Relaxed surfaces of LiMoN2 (P63/mmc)

Miller indices refer to the conventional cell with roughly a = 2.9 Å, c = 10.5 Å. A slab's termination, or an adsorbate's site, needn't be the most stable one. Unless it was free, the lattice is the bulk crystal's, which may come from another functional.

A (0001) slab (4 Li, 4 Mo and 8 N atoms), relaxed in RPBE:
16
Lattice="2.9278 0 0 0 5.0711 0 0 0 25.1966" pbc="T T F"
Li 0 0.085 7.67
N 0 1.717 8.743
N 1.464 4.31 8.65
Mo 0 3.364 9.828
Mo 1.464 0.87 10.019
N 1.464 4.215 11.101
N 0 1.705 11.196
Li 1.464 2.555 12.586
Li 0 5.051 12.61
N 1.464 0.831 14
N 0 3.391 14.096
Mo 0 1.666 15.178
Mo 1.464 4.243 15.369
N 1.464 0.818 16.454
N 0 3.297 16.546
Li 1.464 2.451 17.526

A (0001) slab with H added as an adsorbate (1 H, 8 Li, 8 Mo and 16 N atoms), relaxed in RPBE with the first 22 atoms held:
33
Lattice="2.9278 5.0711 0 -2.9278 5.0711 0 0 0 25.1966" pbc="T T F"
Li 0 0.085 6.42
Li 0 5.156 6.42
N -1.464 4.31 7.4
N 1.464 4.31 7.4
N 0 1.717 7.493
N 0 6.788 7.493
Mo 0 3.364 8.578
Mo 0 8.435 8.578
Mo -1.464 5.941 8.769
Mo 1.464 5.941 8.769
N 0 1.705 9.946
N -1.464 4.215 9.851
N 1.464 4.215 9.851
N 0 6.776 9.946
Li -1.464 2.555 11.336
Li 1.464 2.555 11.336
Li 0 5.051 11.36
Li 0 10.123 11.36
N 0 3.391 12.846
N -1.464 5.902 12.75
N 1.464 5.902 12.75
N 0 8.462 12.846
Mo 0.032 1.681 13.963
Mo 1.464 4.196 13.992
Mo -0.032 6.752 13.963
Mo -1.464 4.248 14.061
N -1.464 5.915 15.227
N 1.464 5.907 15.221
N 0.02 3.361 15.29
N -0.02 8.432 15.29
H 1.464 5.643 16.213
Li -1.464 7.564 16.247
Li -1.464 2.733 16.276

A (0001) slab with Cl added as an adsorbate (1 Cl, 8 Li, 8 Mo and 16 N atoms), relaxed in RPBE with the first 22 atoms held:
33
Lattice="2.9278 5.0711 0 -2.9278 5.0711 0 0 0 25.1966" pbc="T T F"
Li 0 0.085 6.42
Li 0 5.156 6.42
N -1.464 4.31 7.4
N 1.464 4.31 7.4
N 0 1.717 7.493
N 0 6.788 7.493
Mo 0 3.364 8.578
Mo 0 8.435 8.578
Mo -1.464 5.941 8.769
Mo 1.464 5.941 8.769
N 0 1.705 9.946
N -1.464 4.215 9.851
N 1.464 4.215 9.851
N 0 6.776 9.946
Li -1.464 2.555 11.336
Li 1.464 2.555 11.336
Li 0 5.051 11.36
Li 0 10.123 11.36
N 0 3.391 12.846
N -1.464 5.902 12.75
N 1.464 5.902 12.75
N 0 8.462 12.846
Mo 0.037 1.691 13.987
Mo -1.464 4.224 13.981
Mo 1.464 4.181 14.023
Mo -0.037 6.762 13.987
N -1.464 5.898 15.249
N 1.464 5.917 15.216
N -0.006 3.37 15.282
N 0.006 8.441 15.282
Li -1.464 7.584 16.324
Li -1.464 4.192 16.499
Cl 1.464 5.935 16.996

A (0001) slab with Cl added as an adsorbate (1 Cl, 8 Li, 8 Mo and 16 N atoms), relaxed in RPBE with the first 22 atoms held:
33
Lattice="2.9278 5.0711 0 -2.9278 5.0711 0 0 0 25.1966" pbc="T T F"
Li 0 0.085 6.42
Li 0 5.156 6.42
N -1.464 4.31 7.4
N 1.464 4.31 7.4
N 0 1.717 7.493
N 0 6.788 7.493
Mo 0 3.364 8.578
Mo 0 8.435 8.578
Mo -1.464 5.941 8.769
Mo 1.464 5.941 8.769
N 0 1.705 9.946
N -1.464 4.215 9.851
N 1.464 4.215 9.851
N 0 6.776 9.946
Li -1.464 2.555 11.336
Li 1.464 2.555 11.336
Li 0 5.051 11.36
Li 0 10.123 11.36
N 0 3.391 12.846
N -1.464 5.902 12.75
N 1.464 5.902 12.75
N 0 8.462 12.846
Mo 0 6.728 13.853
Mo 0 1.661 14.07
Mo -1.477 4.213 14.161
Mo 1.477 4.213 14.161
N 0 3.222 15.242
N -1.443 5.852 15.171
N 1.443 5.852 15.171
N 0 8.272 15.27
Li -1.499 7.467 16.684
Li 1.499 7.467 16.684
Cl 0 2.393 18.384

A (0001) slab (8 Li, 8 Mo and 16 N atoms), relaxed in RPBE with the first 22 atoms held:
32
Lattice="2.9278 5.0711 0 -2.9278 5.0711 0 0 0 25.1966" pbc="T T F"
Li 0 0.085 6.42
Li 0 5.156 6.42
N -1.464 4.31 7.4
N 1.464 4.31 7.4
N 0 1.717 7.493
N 0 6.788 7.493
Mo 0 3.364 8.578
Mo 0 8.435 8.578
Mo -1.464 5.941 8.769
Mo 1.464 5.941 8.769
N 0 1.705 9.946
N -1.464 4.215 9.851
N 1.464 4.215 9.851
N 0 6.776 9.946
Li -1.464 2.555 11.336
Li 1.464 2.555 11.336
Li 0 5.051 11.36
Li 0 10.123 11.36
N 0 3.391 12.846
N -1.464 5.902 12.75
N 1.464 5.902 12.75
N 0 8.462 12.846
Mo 0 1.668 13.931
Mo 0 6.739 13.922
Mo -1.464 4.243 14.121
Mo 1.464 4.243 14.121
N -1.463 5.884 15.203
N 1.463 5.884 15.203
N 0 3.288 15.299
N 0 8.361 15.298
Li -1.462 7.518 16.277
Li 1.462 7.518 16.277
